Relaxed structures from a DFT study of an As dangling bond (backed by one Al, one Ga and one In) near the interface of Al2O3 on As-terminated In0.5Ga0.5As(001)

They can include metastable forms and reference structures, such as a clean host or a free molecule. Learned potentials proposed many of the starting structures, and made any amorphous part.

A reaction's end (Al58As56Ga24H4In24O81, charge +1, net moment 1 μB), relaxed in HSE06:
247
Lattice="11.849 0 0 0 11.7451 0 -0.5169 -0.4714 31.2563" pbc="T T T"
As 0.925 0.746 0.23
As 7.945 2.073 0.222
As 4.144 4.704 0.185
As 8.151 7.721 0.276
As 10.651 4.841 0.383
H 5.225 5.756 0.376
As 0.654 6.508 0.445
As 9.593 9.698 0.635
As 3.99 9.927 0.642
In 11.799 2.781 1.562
Ga 8.533 0.02 1.737
In 5.742 2.976 1.659
In 5.972 8.624 1.698
Ga 2.619 11.678 1.741
Ga 2.588 5.687 1.845
Ga 9.037 5.934 1.879
In 11.677 8.605 1.86
As 4.16 1.395 3.081
As 10.093 1.408 3.096
As 7.398 4.434 3.1
As 4.13 7.226 3.107
As 1.409 4.136 3.299
As 1.415 10.125 3.256
As 7.315 10.216 3.269
As 10.163 7.303 3.522
Ga 8.705 2.853 4.587
In 5.732 5.776 4.648
In 11.616 11.646 4.643
In 5.678 -0.06 4.682
Ga 2.861 2.792 4.715
Ga 2.821 8.68 4.687
In 11.736 5.67 4.796
Ga 8.705 8.783 4.809
As 1.434 1.319 6.118
As 7.341 1.395 6.092
As 10.04 4.249 6.163
As 4.2 4.28 6.156
As 1.472 7.215 6.168
As 7.293 7.26 6.152
As 4.144 10.173 6.153
As 10.098 10.219 6.214
Ga 8.698 -0.058 7.615
In 5.78 2.819 7.648
In 11.689 2.793 7.607
Ga 2.814 5.744 7.622
Ga 8.679 5.772 7.606
In 11.697 8.686 7.641
Ga 2.77 11.617 7.637
In 5.736 8.723 7.663
As 4.163 1.339 9.09
As 10.082 1.357 9.082
As 1.419 4.294 9.063
As 7.337 4.322 9.106
As 4.152 7.207 9.086
As 10.057 7.227 9.078
As 1.425 10.157 9.116
As 7.35 10.21 9.085
Ga 2.789 2.831 10.535
Ga 8.732 2.844 10.533
In 11.634 5.727 10.548
In 5.767 -0.103 10.604
In 11.664 -0.112 10.569
In 5.713 5.759 10.598
Ga 2.784 8.647 10.563
Ga 8.706 8.73 10.563
As 1.393 1.409 11.994
As 7.372 1.428 12.024
As 1.368 7.191 12.007
As 7.314 7.252 12.013
As 4.201 10.079 11.996
As 10.089 4.234 12.051
As 4.136 4.26 12.064
As 10.089 10.18 12.052
Ga 2.803 -0.133 13.307
Ga 8.664 5.732 13.412
Ga 8.765 -0.003 13.49
Ga 2.679 5.693 13.491
In -0.18 8.67 13.522
In -0.161 2.811 13.608
In 5.8 2.857 13.567
In 5.761 8.662 13.607
As 4.143 1.268 14.798
As 1.438 10.268 14.818
As 4.019 7.138 14.939
As 9.979 7.157 14.881
As 7.411 10.289 14.9
As 10.137 1.358 15.145
As 1.386 4.272 15.144
As 7.318 4.438 15.059
Ga 8.789 8.799 16.318
Ga 2.854 8.877 16.285
In 5.623 -0.184 16.375
Ga 2.778 2.548 16.413
Ga 8.706 2.948 16.47
In 11.527 5.803 16.495
In -0.076 -0.213 16.608
In 5.516 5.733 16.582
As 0.748 7.998 17.493
As 6.581 7.985 17.512
H 8.43 0.335 17.722
As 2.136 0.591 17.783
As 7.322 1.372 17.755
As 4.568 3.519 17.761
As 10.653 9.491 17.916
As 4.687 9.614 17.868
As 9.993 4.507 18.242
H 1.077 7.713 18.944
Al 3.003 3.946 19.447
O 9.579 -0.249 19.74
O 1.402 4.651 19.761
O 6.871 5.894 19.83
Al -0.169 3.729 19.864
Al 6.907 7.834 19.91
O -0.013 1.941 19.966
Al 8.627 5.706 19.97
Al 1.564 1.035 20.084
Al 7.456 1.732 20.183
O 6.926 9.601 20.202
O 4.493 0.34 20.322
O 8.769 7.477 20.397
Al 10.388 1.036 20.495
O 9.124 2.324 20.516
Al 8.312 10.662 20.518
O 3.814 5.153 20.571
Al 5.602 10.805 20.608
O 2.74 2.494 20.678
O 6.089 2.781 20.706
Al 4.496 1.95 20.763
O 7.101 0.157 20.934
Al 5.468 5.737 20.879
Al 2.123 5.828 21.054
O 5.441 7.501 21.094
O 1.128 -0.142 21.282
O 2.621 7.506 21.423
O 11.142 3.847 21.589
O 8.738 4.945 21.596
O 0.384 6.371 21.615
Al 9.829 8.238 21.659
O -0.319 8.869 21.857
O 9.124 9.866 21.875
Al 9.33 3.309 22.007
Al 4.13 8.303 22.015
O 4.716 10.022 22.013
O 10.49 0.722 22.274
O 6.239 5.112 22.406
Al 1.069 7.831 22.409
Al 0.639 10.38 22.368
O 4.417 2.632 22.504
Al 6.176 3.312 22.457
O 1.982 4.742 22.505
O 7.789 2.535 22.64
Al 0.185 4.963 22.631
Al 2.705 3.169 22.699
Al 7.922 5.877 22.911
O 9.259 7.155 22.982
O 1.91 9.376 23.052
Al 9.729 10.844 23.212
Al 11.411 1.826 23.32
O 1.238 2.401 23.292
Al 4.782 10.957 23.574
O 10.098 2.977 23.662
O 4.089 7.707 23.724
O 5.886 0.723 23.755
O 11.4 10.72 23.82
O 8.46 0.003 24.009
Al 7.466 1.463 24.006
O 3.531 0.49 24.115
O 1.226 7.273 24.113
O 7.078 7.017 24.244
O 6.117 3.133 24.313
O 11.44 5.146 24.319
Al 4.628 1.922 24.419
O 8.316 4.836 24.374
O 6.113 9.98 24.365
O 9.033 9.418 24.522
O 3.215 3.274 24.601
Al 8.793 7.698 24.617
Al 2.566 8.545 24.574
Al 5.38 7.164 24.78
Al 9.953 4.264 24.881
O 3.75 9.946 24.858
Al 7.694 10.428 24.944
O -0.03 1.39 25.002
Al 6.672 4.628 25.081
Al 1.532 2.377 25.184
O 5.099 5.459 25.255
Al 0.818 6.038 25.333
Al -0.128 -0.295 25.391
Al 3.011 -0.315 25.666
O 7.899 1.648 25.796
Al 3.59 4.588 25.787
O 2.482 5.886 25.949
O 9.568 6.967 25.954
Al 5.305 9.826 25.983
O 1.345 10.723 25.955
O 0.996 3.682 26.216
O 2.449 1.285 26.271
O 4.932 1.952 26.25
O 5.321 8.068 26.315
O 2.22 8.419 26.347
O 9.861 3.433 26.434
O 10.33 0.027 26.483
Al 9.524 1.647 26.586
O 7.093 10.239 26.585
Al 6.551 2.325 26.726
O 6.815 4.086 26.732
O 0.298 6.666 26.931
O 4.404 11.088 26.877
Al 10.591 7.528 27.227
O 11.146 9.223 27.278
O 3.507 3.832 27.437
Al 1.129 9.534 27.356
Al 3.499 2.015 27.511
Al 2.154 6.951 27.475
Al 1.111 3.636 27.955
Al 5.214 7.587 28.039
Al 10.618 10.802 27.981
Al 7.673 10.01 28.246
Al 9.691 3.691 28.277
Al 6.757 4.814 28.332
O 3.836 6.507 28.262
O 9.373 1.917 28.358
O 6.891 2.007 28.396
O 6.59 6.549 28.427
O 8.365 8.456 28.395
O 0.452 11.096 28.401
O 1.846 2.109 28.602
Al 4.75 11.219 28.629
O 11.354 4.088 28.653
O 8.462 4.887 28.749
O 1.692 5.263 28.691
O 1.774 8.415 28.699
O 9.039 11.101 28.703
O 10.319 6.742 28.814
O 4.704 9.118 28.786
O 4.441 1.32 28.891
Al 3.62 4.86 28.954
O 6.536 11.164 29.004
Al 8.426 6.837 29.064
Al 7.996 0.799 29.176
O 5.422 4.073 29.204
O 2.97 11.014 29.174
Al 1.548 0.447 29.337
Al -0.087 5.725 29.281
Al 3.071 9.257 29.547
Al 5.67 2.332 29.669
H 9.472 9.424 30.455

A reaction's end (Al58As56Ga24H4In24O81, charge +1, net moment 1 μB), relaxed in HSE06:
247
Lattice="11.849 0 0 0 11.7451 0 -0.5169 -0.4714 31.2563" pbc="T T T"
As 0.917 0.724 0.229
As 4.156 4.723 0.215
As 7.959 2.073 0.251
As 8.121 7.747 0.275
As 10.661 4.839 0.406
H 5.259 5.752 0.41
As 0.668 6.504 0.506
As 3.458 9.334 0.643
As 9.6 9.695 0.652
In 11.811 2.756 1.559
In 5.793 8.732 1.55
Ga 2.655 11.468 1.598
In 5.723 2.939 1.682
Ga 8.529 0.005 1.751
Ga 2.628 5.724 1.902
Ga 9.011 5.936 1.863
In 11.695 8.614 1.883
As 4.114 1.305 3.009
As 10.095 1.389 3.108
As 7.389 4.411 3.106
As 4.197 7.198 3.177
As 7.253 10.176 3.206
As 1.418 4.12 3.291
As 1.399 10.133 3.299
As 10.147 7.287 3.512
Ga 8.697 2.832 4.571
In 5.663 11.668 4.634
Ga 2.853 2.727 4.666
In 5.723 5.721 4.68
Ga 2.814 8.641 4.669
In 11.597 11.621 4.658
In 11.726 5.647 4.769
Ga 8.657 8.755 4.759
As 1.426 1.296 6.118
As 7.321 1.368 6.077
As 4.14 10.154 6.137
As 4.179 4.209 6.154
As 10.034 4.233 6.154
As 1.457 7.186 6.164
As 7.29 7.228 6.154
As 10.049 10.186 6.195
Ga 8.675 -0.08 7.586
In 5.767 2.781 7.637
In 11.684 2.778 7.58
Ga 2.804 5.704 7.591
Ga 8.68 5.756 7.589
In 5.727 8.702 7.631
In 11.67 8.661 7.6
Ga 2.772 11.592 7.607
As 4.153 1.306 9.095
As 10.068 1.339 9.056
As 1.416 4.263 9.057
As 7.327 4.301 9.091
As 4.147 7.179 9.064
As 10.053 7.207 9.077
As 1.412 10.134 9.08
As 7.34 10.183 9.074
In 11.66 -0.128 10.517
Ga 2.779 2.799 10.519
Ga 8.727 2.83 10.498
In 11.637 5.702 10.514
Ga 2.779 8.634 10.509
Ga 8.698 8.711 10.537
In 5.774 -0.124 10.58
In 5.71 5.741 10.573
As 1.354 1.393 11.987
As 7.386 1.405 12.01
As 4.143 4.22 12.048
As 10.078 4.224 12.027
As 1.375 7.179 11.963
As 7.298 7.252 12.013
As 4.175 10.086 11.968
As 10.106 10.159 12.025
Ga 2.777 -0.131 13.28
Ga 8.826 0.006 13.443
Ga 2.682 5.68 13.416
Ga 8.665 5.723 13.381
In 5.829 2.838 13.55
In -0.171 8.637 13.478
In -0.21 2.792 13.593
In 5.694 8.654 13.563
As 4.13 1.27 14.76
As 1.48 10.195 14.787
As 7.534 10.179 14.805
As 4.03 7.081 14.901
As 9.998 7.136 14.862
As 7.368 4.396 15.033
As 1.321 4.338 15.067
As 10.127 1.32 15.187
H 6.831 11.079 15.797
Ga 2.783 2.726 16.235
Ga 2.849 8.758 16.254
Ga 8.885 8.775 16.326
Ga 8.603 2.836 16.525
In 5.624 5.758 16.505
In 11.473 5.773 16.517
In -0.032 11.449 16.52
In 4.709 0.097 17.033
As 0.753 7.944 17.503
As 6.653 7.998 17.491
As 2.097 0.812 17.719
As 4.574 3.607 17.668
As 6.94 1.542 17.8
As 4.632 9.391 17.921
As 10.712 9.493 17.94
As 9.961 4.468 18.26
H 1.113 7.678 18.948
Al 3.037 3.936 19.438
O 9.556 -0.17 19.654
O 1.429 4.647 19.754
O 6.878 5.918 19.826
O -0.006 1.958 19.928
Al -0.153 3.753 19.87
Al 6.923 7.857 19.915
Al 8.632 5.719 19.987
Al 1.576 1.074 20.076
Al 7.427 1.765 20.181
O 6.942 9.636 20.181
O 4.543 0.326 20.299
O 8.781 7.499 20.386
Al 10.369 1.087 20.466
O 9.099 2.364 20.516
Al 8.339 10.704 20.472
O 2.785 2.458 20.553
O 3.836 5.155 20.552
Al 5.667 10.832 20.697
O 6.04 2.78 20.759
Al 4.476 1.91 20.857
Al 5.479 5.76 20.884
O 7.141 0.184 20.972
Al 2.146 5.831 21.042
O 5.46 7.528 21.093
O 1.163 -0.135 21.241
O 2.648 7.511 21.407
O 11.158 3.857 21.593
O 8.745 4.973 21.614
O 0.403 6.381 21.591
Al 9.843 8.262 21.653
O -0.298 8.886 21.832
O 9.161 9.909 21.825
Al 9.326 3.331 22.023
Al 4.144 8.324 22.023
O 4.749 10.043 22.048
O 10.509 0.77 22.242
Al 0.658 10.403 22.347
O 6.236 5.136 22.408
Al 1.092 7.851 22.379
O 4.364 2.652 22.543
Al 6.161 3.338 22.489
O 1.997 4.777 22.515
Al 0.19 4.991 22.635
O 7.785 2.576 22.662
Al 2.722 3.258 22.893
Al 7.92 5.903 22.935
O 9.266 7.185 22.974
O 1.941 9.4 23.015
Al 9.73 10.862 23.2
Al 11.414 1.858 23.329
O 1.246 2.44 23.339
Al 4.792 10.979 23.616
O 5.888 0.761 23.743
O 10.103 3.011 23.673
O 4.106 7.723 23.724
O 11.409 10.747 23.788
O 8.477 0.038 24.004
Al 7.472 1.49 24.019
O 3.543 0.513 24.149
O 1.236 7.308 24.079
O 7.086 7.063 24.232
O 6.099 3.162 24.327
O -0.399 5.175 24.323
O 8.311 4.862 24.397
O 6.137 10.029 24.394
Al 4.64 1.933 24.475
O 9.047 9.455 24.485
Al 8.804 7.734 24.614
Al 2.579 8.573 24.562
O 3.226 3.308 24.675
Al 5.393 7.187 24.796
Al 9.96 4.294 24.907
O 3.768 9.963 24.863
O -0.041 1.384 25.002
Al 7.724 10.466 24.966
Al 6.677 4.632 25.125
Al 1.5 2.364 25.258
O 5.112 5.485 25.285
Al 0.807 6.116 25.323
Al -0.14 -0.302 25.389
Al 3.021 -0.309 25.695
O 7.891 1.661 25.811
Al 3.603 4.627 25.856
O 2.456 5.891 25.949
O 9.578 7.001 25.946
O 1.348 10.729 25.925
Al 5.334 9.844 26.013
O 2.459 1.286 26.308
O 4.943 1.966 26.284
O 0.965 3.653 26.275
O 5.336 8.087 26.326
O 2.224 8.427 26.315
O 10.319 0.035 26.481
O 9.853 3.45 26.45
Al 9.522 1.662 26.607
O 7.131 10.245 26.601
Al 6.557 2.327 26.781
O 6.815 4.089 26.767
O 0.289 6.716 26.909
O 4.423 11.101 26.889
Al 10.576 7.554 27.254
O 11.144 9.25 27.269
Al 1.134 9.545 27.341
O 3.509 3.849 27.478
Al 2.137 6.976 27.484
Al 3.496 2.028 27.563
Al 1.104 3.647 28.006
Al 10.635 10.825 27.994
Al 5.205 7.607 28.06
O 3.832 6.514 28.247
Al 9.691 3.7 28.311
Al 7.705 10.006 28.267
O 9.379 1.924 28.372
O 6.905 2.01 28.439
Al 6.757 4.84 28.365
O 6.587 6.574 28.443
O 8.416 8.451 28.376
O 0.477 11.121 28.372
O 1.861 2.122 28.64
O 11.349 4.092 28.697
O 1.676 5.288 28.714
O 1.78 8.443 28.656
O 9.059 11.107 28.725
Al 4.758 11.208 28.656
O 8.464 4.905 28.767
O 10.34 6.747 28.838
O 4.706 9.147 28.79
O 4.462 1.326 28.914
Al 3.615 4.887 28.996
O 6.556 11.156 29.016
Al 8.442 6.852 29.112
Al 8.002 0.792 29.215
O 5.429 4.085 29.229
O 2.985 11.03 29.195
Al 1.558 0.445 29.361
Al -0.095 5.721 29.361
Al 3.062 9.268 29.589
Al 5.676 2.345 29.71
H 9.497 9.434 30.478

A reaction's end (Al58As56Ga24H4In24O81, charge +1, net moment 1 μB), relaxed in r2SCAN:
247
Lattice="11.849 0 0 0 11.7451 0 -0.5169 -0.4714 31.2563" pbc="T T T"
As 0.913 0.727 0.229
As 4.125 4.707 0.217
As 7.941 2.069 0.258
As 8.11 7.742 0.266
As 10.639 4.834 0.414
H 5.234 5.729 0.416
As 0.661 6.5 0.509
As 3.46 9.348 0.643
As 9.595 9.701 0.647
In 11.794 2.751 1.564
In 5.786 8.719 1.556
Ga 2.637 11.463 1.605
In 5.711 2.935 1.688
Ga 8.513 0 1.751
Ga 2.612 5.711 1.912
Ga 8.995 5.938 1.866
In 11.683 8.609 1.89
As 4.095 1.299 3.013
As 10.074 1.383 3.111
As 7.377 4.414 3.113
As 4.177 7.189 3.183
As 7.245 10.169 3.214
As 1.407 4.107 3.302
As 1.387 10.129 3.308
As 10.127 7.285 3.52
Ga 8.68 2.829 4.569
In 5.647 11.662 4.636
Ga 2.842 2.718 4.672
In 5.705 5.714 4.687
Ga 2.801 8.634 4.67
In 11.575 11.616 4.661
In 11.711 5.64 4.772
Ga 8.642 8.749 4.766
As 1.411 1.287 6.119
As 7.315 1.36 6.076
As 4.119 10.147 6.138
As 4.162 4.199 6.162
As 10.013 4.224 6.153
As 1.451 7.177 6.163
As 7.277 7.222 6.159
As 10.032 10.178 6.202
Ga 8.661 -0.088 7.586
In 5.761 2.771 7.638
In 11.67 2.774 7.579
Ga 2.791 5.695 7.591
Ga 8.665 5.747 7.584
In 5.708 8.696 7.632
In 11.664 8.652 7.6
Ga 2.746 11.578 7.604
As 4.122 1.3 9.075
As 10.057 1.328 9.055
As 1.402 4.26 9.056
As 7.326 4.291 9.091
As 4.125 7.171 9.064
As 10.038 7.196 9.066
As 1.406 10.116 9.092
As 7.325 10.18 9.069
In 11.646 -0.142 10.519
Ga 2.77 2.796 10.505
Ga 8.723 2.816 10.493
In 11.62 5.698 10.517
Ga 2.763 8.609 10.529
Ga 8.686 8.701 10.515
In 5.721 -0.145 10.558
In 5.701 5.736 10.564
As 1.386 1.358 11.975
As 7.321 1.412 11.962
As 4.115 4.23 12.031
As 10.076 4.202 12.034
As 1.35 7.162 11.993
As 7.309 7.237 11.986
As 4.176 10.04 11.981
As 10.071 10.151 12.012
Ga 2.815 -0.15 13.287
Ga 8.667 -0.068 13.366
Ga 2.673 5.66 13.442
Ga 8.668 5.729 13.366
In 5.785 2.848 13.533
In -0.215 8.635 13.489
In -0.119 2.812 13.562
In 5.768 8.653 13.58
As 4.189 1.202 14.777
As 1.465 10.192 14.774
As 4.031 7.09 14.883
As 9.981 7.119 14.877
As 7.444 10.266 14.906
As 9.868 1.526 14.972
As 7.321 4.449 14.999
As 1.415 4.236 15.137
H 10.544 0.554 15.956
Ga 2.917 8.815 16.223
Ga 2.849 2.519 16.348
Ga 8.794 8.746 16.318
In 5.71 -0.186 16.414
In 11.526 5.741 16.479
In 5.574 5.753 16.513
Ga 8.567 3.013 16.566
In 0.299 11.163 16.907
As 0.813 7.892 17.513
As 6.606 7.978 17.517
As 4.588 3.572 17.71
As 6.948 1.727 17.805
As 4.682 9.596 17.839
As 2.316 0.63 17.873
As 10.652 9.333 18.015
As 9.979 4.525 18.259
H 1.163 7.597 18.958
Al 3.032 3.95 19.456
O 9.572 -0.18 19.645
O 1.421 4.664 19.752
O 6.876 5.91 19.829
O -0.001 1.971 19.933
Al -0.157 3.762 19.867
Al 6.917 7.863 19.923
Al 8.629 5.73 19.991
Al 1.582 1.089 20.116
Al 7.429 1.794 20.195
O 6.94 9.643 20.178
O 4.521 0.352 20.363
O 8.769 7.507 20.399
Al 10.374 1.087 20.46
O 9.109 2.373 20.509
Al 8.339 10.709 20.468
O 2.767 2.503 20.622
O 3.829 5.175 20.557
Al 5.651 10.844 20.675
O 6.044 2.813 20.762
O 7.14 0.2 20.941
Al 4.476 1.943 20.875
Al 5.478 5.765 20.889
Al 2.134 5.854 21.041
O 5.455 7.535 21.089
O 1.154 -0.098 21.296
O 2.64 7.531 21.41
O 11.15 3.876 21.587
O 8.743 4.982 21.617
O 0.387 6.405 21.59
Al 9.849 8.273 21.656
O -0.298 8.911 21.843
O 9.151 9.916 21.831
Al 9.331 3.339 22.022
Al 4.145 8.331 22.027
O 4.751 10.043 22.041
O 10.492 0.775 22.243
O 6.236 5.157 22.42
Al 1.086 7.867 22.39
Al 0.661 10.418 22.379
Al 6.168 3.361 22.498
O 1.986 4.796 22.514
O 4.378 2.682 22.56
Al 0.177 5.012 22.633
O 7.788 2.581 22.653
Al 2.709 3.261 22.86
Al 7.924 5.922 22.939
O 9.287 7.191 22.983
O 1.944 9.411 23.035
Al 9.73 10.88 23.197
Al 11.407 1.854 23.338
O 1.235 2.446 23.336
Al 4.793 10.99 23.603
O 5.887 0.772 23.736
O 10.1 3.017 23.677
O 4.106 7.724 23.727
O 11.405 10.762 23.803
O 8.476 0.052 24.003
Al 7.47 1.504 24.023
O 3.534 0.525 24.14
O 1.232 7.314 24.09
O 7.095 7.09 24.227
O 6.113 3.168 24.335
O 11.442 5.186 24.322
O 8.311 4.873 24.4
O 6.143 10.041 24.388
Al 4.634 1.949 24.465
O 9.061 9.468 24.498
Al 8.815 7.747 24.621
Al 2.585 8.578 24.573
O 3.215 3.32 24.668
Al 5.402 7.198 24.796
Al 9.958 4.305 24.913
O 3.772 9.974 24.861
O -0.052 1.4 25.021
Al 7.73 10.477 24.97
Al 6.686 4.636 25.14
Al 1.497 2.385 25.254
O 5.124 5.495 25.29
Al 0.81 6.106 25.328
Al -0.146 -0.291 25.404
Al 3.018 -0.297 25.69
O 7.891 1.665 25.819
Al 3.611 4.636 25.848
O 2.466 5.903 25.949
O 1.349 10.737 25.929
O 9.573 6.991 25.955
Al 5.334 9.859 26.008
O 2.451 1.3 26.307
O 4.939 1.972 26.281
O 0.954 3.68 26.271
O 5.339 8.101 26.327
O 2.239 8.438 26.33
O 10.305 0.031 26.488
O 9.852 3.46 26.457
Al 9.525 1.667 26.61
O 7.13 10.263 26.606
Al 6.555 2.325 26.79
O 6.819 4.089 26.779
O 0.291 6.718 26.912
O 4.419 11.115 26.892
Al 10.579 7.556 27.256
O 11.145 9.253 27.27
Al 1.137 9.555 27.348
O 3.511 3.858 27.475
Al 2.14 6.981 27.49
Al 3.494 2.037 27.561
Al 1.095 3.658 28.006
Al 10.627 10.824 28.003
Al 5.208 7.619 28.06
Al 9.69 3.706 28.317
O 3.836 6.524 28.252
Al 7.7 10.014 28.273
O 9.379 1.929 28.38
Al 6.756 4.846 28.374
O 6.591 6.582 28.437
O 8.417 8.459 28.372
O 0.47 11.133 28.373
O 6.899 2.017 28.452
O 1.852 2.134 28.64
O 11.347 4.104 28.707
O 1.678 5.301 28.713
O 1.769 8.444 28.669
O 9.055 11.111 28.742
Al 4.752 11.215 28.661
O 8.466 4.912 28.777
O 10.342 6.758 28.845
O 4.702 9.157 28.793
O 4.454 1.335 28.918
Al 3.617 4.894 28.998
O 6.549 11.165 29.024
Al 8.443 6.858 29.109
Al 8.002 0.8 29.226
O 5.424 4.097 29.239
O 2.974 11.036 29.194
Al 1.551 0.457 29.362
Al -0.089 5.736 29.364
Al 3.056 9.273 29.593
Al 5.667 2.353 29.723
H 9.507 9.429 30.476

A reaction's end (Al58As56Ga24H4In24O81, charge +1, net moment 1 μB), relaxed in r2SCAN:
247
Lattice="11.849 0 0 0 11.7451 0 -0.5169 -0.4714 31.2563" pbc="T T T"
As 0.915 0.716 0.231
As 4.134 4.703 0.219
As 7.957 2.067 0.261
As 8.118 7.736 0.267
As 10.647 4.827 0.415
H 5.245 5.722 0.42
As 0.669 6.494 0.521
As 3.464 9.336 0.642
As 9.604 9.694 0.647
In 11.803 2.744 1.568
In 5.792 8.715 1.558
Ga 2.644 11.453 1.606
In 5.722 2.924 1.694
Ga 8.528 -0.005 1.756
Ga 2.623 5.703 1.92
Ga 9.003 5.929 1.868
In 11.689 8.604 1.898
As 4.105 1.288 3.011
As 10.088 1.375 3.117
As 7.388 4.405 3.114
As 4.189 7.181 3.185
As 7.257 10.162 3.213
As 1.419 4.097 3.304
As 1.398 10.12 3.311
As 10.135 7.274 3.522
Ga 8.692 2.821 4.573
In 5.66 11.655 4.637
Ga 2.854 2.705 4.674
In 5.718 5.706 4.69
Ga 2.812 8.625 4.673
In 11.591 11.608 4.668
In 11.722 5.631 4.774
Ga 8.653 8.741 4.769
As 1.431 1.275 6.124
As 7.327 1.352 6.077
As 4.132 10.138 6.135
As 4.177 4.186 6.158
As 10.026 4.215 6.154
As 1.461 7.168 6.164
As 7.291 7.212 6.159
As 10.045 10.168 6.201
Ga 8.678 -0.095 7.588
In 5.772 2.76 7.642
In 11.681 2.76 7.579
Ga 2.803 5.68 7.586
Ga 8.678 5.736 7.589
In 11.673 8.641 7.604
In 5.721 8.688 7.629
Ga 2.768 11.564 7.612
As 1.418 4.243 9.049
As 4.148 1.282 9.086
As 10.072 1.317 9.058
As 7.341 4.276 9.093
As 4.14 7.157 9.051
As 10.048 7.185 9.071
As 1.418 10.106 9.092
As 7.338 10.171 9.063
In 11.669 -0.147 10.529
Ga 2.776 2.773 10.503
Ga 8.738 2.803 10.503
In 11.631 5.674 10.511
Ga 2.774 8.588 10.515
Ga 8.694 8.7 10.515
In 5.77 -0.142 10.579
In 5.715 5.728 10.556
As 1.388 1.366 11.992
As 7.383 1.389 12.003
As 4.133 4.21 12.011
As 10.094 4.187 12.034
As 1.369 7.135 11.974
As 7.32 7.225 11.986
As 4.188 10.033 11.954
As 10.074 10.151 12.007
Ga 2.81 -0.186 13.265
Ga 2.666 5.607 13.419
Ga 8.678 5.705 13.36
In -0.206 8.621 13.44
Ga 8.786 -0.029 13.453
In 5.805 2.837 13.513
In -0.179 2.758 13.61
In 5.763 8.651 13.552
As 4.178 1.207 14.75
As 1.387 10.235 14.742
As 4.017 7.063 14.841
As 9.994 7.112 14.853
As 7.466 10.249 14.883
As 7.375 4.391 14.998
As 1.415 4.207 15.129
As 10.105 1.31 15.178
Ga 2.7 8.709 16.099
In 5.864 -0.008 16.334
Ga 8.845 8.759 16.303
Ga 2.814 2.453 16.374
Ga 8.692 2.918 16.514
In 5.575 5.699 16.455
In 11.529 5.725 16.456
In -0.079 11.486 16.593
As 4.732 9.559 17.387
As 0.739 7.919 17.492
As 6.622 7.922 17.487
As 2.143 0.514 17.745
As 4.578 3.561 17.677
As 6.987 1.806 17.835
As 10.668 9.449 17.935
As 9.987 4.529 18.257
H 1.169 7.678 18.923
H 4.364 9.646 18.859
Al 3.035 3.952 19.422
O 9.583 -0.147 19.623
O 1.431 4.675 19.751
O 6.878 5.939 19.818
O 0.001 1.992 19.92
Al -0.151 3.781 19.863
Al 6.915 7.887 19.913
Al 1.566 1.064 20.017
Al 8.634 5.745 19.976
O 6.923 9.684 20.144
Al 7.449 1.801 20.231
O 4.599 0.331 20.335
O 8.761 7.532 20.386
Al 8.373 10.711 20.434
Al 10.388 1.109 20.452
O 9.122 2.392 20.518
O 2.784 2.453 20.476
O 3.834 5.179 20.536
Al 4.462 1.93 20.834
O 6.037 2.799 20.761
Al 5.738 10.897 20.803
Al 5.475 5.784 20.869
O 7.217 0.21 21.013
Al 2.146 5.855 21.03
O 5.447 7.563 21.069
O 1.163 -0.094 21.252
O 2.653 7.537 21.402
O 11.159 3.886 21.593
O 8.742 5.001 21.607
O 0.399 6.413 21.585
Al 9.859 8.278 21.643
O -0.286 8.918 21.825
O 9.162 9.922 21.809
Al 9.334 3.363 22.022
Al 4.145 8.343 22.041
O 4.775 10.054 22.076
O 10.505 0.784 22.236
Al 0.675 10.432 22.349
O 6.226 5.168 22.401
Al 1.095 7.878 22.377
O 4.339 2.685 22.526
Al 6.144 3.369 22.484
O 1.997 4.809 22.515
O 7.78 2.605 22.646
Al 0.185 5.024 22.632
Al 2.716 3.297 22.93
Al 7.918 5.933 22.931
O 9.292 7.199 22.971
O 1.963 9.424 23.016
Al 9.737 10.895 23.174
Al 11.411 1.871 23.333
O 1.242 2.464 23.359
Al 4.791 11 23.637
O 5.883 0.786 23.714
O 10.099 3.029 23.677
O 4.111 7.731 23.733
O 11.413 10.762 23.782
O 8.484 0.061 23.994
Al 7.473 1.509 24.005
O 1.234 7.335 24.082
O 3.538 0.531 24.163
O 7.096 7.11 24.209
O 6.089 3.182 24.318
O -0.401 5.197 24.321
O 8.303 4.883 24.395
O 6.153 10.068 24.408
Al 4.638 1.953 24.476
O 9.068 9.478 24.484
Al 8.821 7.757 24.61
Al 2.585 8.592 24.574
O 3.233 3.329 24.694
Al 5.41 7.207 24.8
Al 9.957 4.321 24.913
O 3.777 9.977 24.874
O -0.06 1.393 25.015
Al 7.749 10.491 24.98
Al 6.683 4.63 25.14
Al 1.483 2.372 25.278
O 5.131 5.506 25.299
Al 0.806 6.135 25.322
Al -0.151 -0.303 25.389
Al 3.019 -0.298 25.709
O 7.888 1.671 25.805
Al 3.618 4.65 25.87
O 2.456 5.902 25.947
O 9.577 6.998 25.944
O 1.347 10.734 25.921
Al 5.351 9.865 26.027
O 2.452 1.297 26.324
O 4.947 1.969 26.287
O 0.948 3.664 26.29
O 5.351 8.107 26.331
O 2.24 8.438 26.329
O 10.3 0.026 26.479
O 9.85 3.466 26.452
Al 9.527 1.669 26.598
O 7.151 10.266 26.615
Al 6.561 2.318 26.799
O 6.819 4.082 26.778
O 0.288 6.731 26.907
O 4.428 11.117 26.902
Al 10.571 7.561 27.26
O 11.144 9.258 27.27
Al 1.136 9.555 27.348
O 3.517 3.86 27.486
Al 2.133 6.981 27.494
Al 3.499 2.039 27.576
Al 1.095 3.656 28.021
Al 10.633 10.831 28.001
Al 5.209 7.618 28.063
O 3.836 6.521 28.246
Al 9.692 3.703 28.314
Al 7.714 10.008 28.284
O 9.385 1.925 28.368
Al 6.759 4.845 28.373
O 6.593 6.581 28.437
O 8.432 8.45 28.366
O 0.477 11.138 28.366
O 6.907 2.011 28.458
O 1.861 2.136 28.655
O 11.346 4.099 28.715
O 1.675 5.304 28.716
O 1.769 8.447 28.668
O 9.065 11.109 28.749
Al 4.759 11.213 28.674
O 8.468 4.91 28.774
O 10.346 6.752 28.847
O 4.703 9.155 28.794
O 4.464 1.334 28.926
Al 3.619 4.897 29.009
O 6.557 11.155 29.032
Al 8.448 6.853 29.116
Al 8.011 0.796 29.233
O 5.432 4.094 29.241
O 2.979 11.036 29.198
Al 1.554 0.455 29.369
Al -0.094 5.729 29.382
Al 3.056 9.272 29.596
Al 5.676 2.353 29.733
H 9.524 9.418 30.477
